Relaxed structures from a DFT study of Mn on W's site in W (Im-3m)

They can include metastable forms and reference structures, such as a clean host or a free molecule. Learned potentials proposed many of the starting structures, and made any amorphous part.

A periodic cell (MnW215, net moment 3.3 μB), relaxed in r2SCAN:
216
Lattice="-9.507 9.507 9.507 9.507 -9.507 9.507 9.507 9.507 -9.507" pbc="T T T"
W 7.92 7.92 -7.92
W 6.339 6.339 -6.339
W 9.507 6.34 -6.34
W 6.34 9.507 -6.34
W 4.753 4.753 -4.753
W 7.923 4.755 -4.755
W 11.091 4.755 -4.755
W 4.755 7.923 -4.755
W 7.923 7.923 -4.753
W 4.755 11.091 -4.755
W 3.168 3.168 -3.168
W 6.337 3.169 -3.169
W 9.507 3.169 -3.169
W 12.677 3.169 -3.169
W 3.169 6.337 -3.169
W 6.338 6.338 -3.17
W 9.507 6.338 -3.17
W 3.169 9.507 -3.169
W 6.338 9.507 -3.17
W 3.169 12.677 -3.169
W 1.587 1.587 -1.587
W 4.754 1.584 -1.584
W 7.922 1.584 -1.584
W 11.092 1.584 -1.584
W 14.26 1.584 -1.584
W 1.584 4.754 -1.584
W 4.752 4.752 -1.584
W 7.922 4.753 -1.585
W 11.092 4.753 -1.585
W 1.584 7.922 -1.584
W 4.753 7.922 -1.585
W 7.923 7.923 -1.585
W 1.584 11.092 -1.584
W 4.753 11.092 -1.585
W 1.584 14.26 -1.584
Mn 0 0 0
W 3.141 0 0
W 6.331 0 0
W 9.507 0 0
W 12.682 0 0
W 15.873 0 0
W 0 3.141 0
W 3.167 3.167 0
W 6.337 3.168 0
W 9.507 3.169 0
W 12.677 3.168 0
W 0 6.331 0
W 3.168 6.337 0
W 6.338 6.338 0
W 9.507 6.338 0
W 0 9.507 0
W 3.169 9.507 0
W 6.338 9.507 0
W 0 12.682 0
W 3.168 12.677 0
W 0 15.873 0
W 1.587 -1.587 1.587
W 4.754 -1.584 1.584
W 7.922 -1.584 1.584
W 11.092 -1.584 1.584
W 14.26 -1.584 1.584
W -1.587 1.587 1.587
W 1.587 1.587 1.587
W 4.754 1.584 1.584
W 7.922 1.584 1.584
W 11.092 1.584 1.584
W 14.26 1.584 1.584
W -1.584 4.754 1.584
W 1.584 4.754 1.584
W 4.752 4.752 1.584
W 7.922 4.753 1.585
W 11.092 4.753 1.585
W -1.584 7.922 1.584
W 1.584 7.922 1.584
W 4.753 7.922 1.585
W 7.923 7.923 1.585
W -1.584 11.092 1.584
W 1.584 11.092 1.584
W 4.753 11.092 1.585
W -1.584 14.26 1.584
W 1.584 14.26 1.584
W 0 0 3.141
W 3.168 -3.168 3.168
W 6.337 -3.169 3.169
W 9.507 -3.169 3.169
W 12.677 -3.169 3.169
W 3.167 0 3.167
W 6.337 0 3.168
W 9.507 0 3.169
W 12.677 0 3.168
W -3.168 3.168 3.168
W 0 3.167 3.167
W 3.168 3.168 3.168
W 6.337 3.169 3.169
W 9.507 3.169 3.169
W 12.677 3.169 3.169
W -3.169 6.337 3.169
W 0 6.337 3.168
W 3.169 6.337 3.169
W 6.338 6.338 3.17
W 9.507 6.338 3.17
W -3.169 9.507 3.169
W 0 9.507 3.169
W 3.169 9.507 3.169
W 6.338 9.507 3.17
W -3.169 12.677 3.169
W 0 12.677 3.168
W 3.169 12.677 3.169
W 4.753 -4.753 4.753
W 7.923 -4.755 4.755
W 11.091 -4.755 4.755
W 1.584 -1.584 4.754
W 4.752 -1.584 4.752
W 7.922 -1.585 4.753
W 11.092 -1.585 4.753
W -1.584 1.584 4.754
W 1.584 1.584 4.754
W 4.752 1.584 4.752
W 7.922 1.585 4.753
W 11.092 1.585 4.753
W -4.753 4.753 4.753
W -1.584 4.752 4.752
W 1.584 4.752 4.752
W 4.753 4.753 4.753
W 7.923 4.755 4.755
W 11.091 4.755 4.755
W -4.755 7.923 4.755
W -1.585 7.922 4.753
W 1.585 7.922 4.753
W 4.755 7.923 4.755
W 7.923 7.923 4.753
W -4.755 11.091 4.755
W -1.585 11.092 4.753
W 1.585 11.092 4.753
W 4.755 11.091 4.755
W 6.339 -6.339 6.339
W 9.507 -6.34 6.34
W 3.169 -3.169 6.337
W 6.338 -3.17 6.338
W 9.507 -3.17 6.338
W 0 0 6.331
W 3.168 0 6.337
W 6.338 0 6.338
W 9.507 0 6.338
W -3.169 3.169 6.337
W 0 3.168 6.337
W 3.169 3.169 6.337
W 6.338 3.17 6.338
W 9.507 3.17 6.338
W -6.339 6.339 6.339
W -3.17 6.338 6.338
W 0 6.338 6.338
W 3.17 6.338 6.338
W 6.339 6.339 6.339
W 9.507 6.34 6.34
W -6.34 9.507 6.34
W -3.17 9.507 6.338
W 0 9.507 6.338
W 3.17 9.507 6.338
W 6.34 9.507 6.34
W 7.92 -7.92 7.92
W 4.755 -4.755 7.923
W 7.923 -4.753 7.923
W 1.584 -1.584 7.922
W 4.753 -1.585 7.922
W 7.923 -1.585 7.923
W -1.584 1.584 7.922
W 1.584 1.584 7.922
W 4.753 1.585 7.922
W 7.923 1.585 7.923
W -4.755 4.755 7.923
W -1.585 4.753 7.922
W 1.585 4.753 7.922
W 4.755 4.755 7.923
W 7.923 4.753 7.923
W -7.92 7.92 7.92
W -4.753 7.923 7.923
W -1.585 7.923 7.923
W 1.585 7.923 7.923
W 4.753 7.923 7.923
W 7.92 7.92 7.92
W 6.34 -6.34 9.507
W 3.169 -3.169 9.507
W 6.338 -3.17 9.507
W 0 0 9.507
W 3.169 0 9.507
W 6.338 0 9.507
W -3.169 3.169 9.507
W 0 3.169 9.507
W 3.169 3.169 9.507
W 6.338 3.17 9.507
W -6.34 6.34 9.507
W -3.17 6.338 9.507
W 0 6.338 9.507
W 3.17 6.338 9.507
W 6.34 6.34 9.507
W 4.755 -4.755 11.091
W 1.584 -1.584 11.092
W 4.753 -1.585 11.092
W -1.584 1.584 11.092
W 1.584 1.584 11.092
W 4.753 1.585 11.092
W -4.755 4.755 11.091
W -1.585 4.753 11.092
W 1.585 4.753 11.092
W 4.755 4.755 11.091
W 3.169 -3.169 12.677
W 0 0 12.682
W 3.168 0 12.677
W -3.169 3.169 12.677
W 0 3.168 12.677
W 3.169 3.169 12.677
W 1.584 -1.584 14.26
W -1.584 1.584 14.26
W 1.584 1.584 14.26
W 0 0 15.873
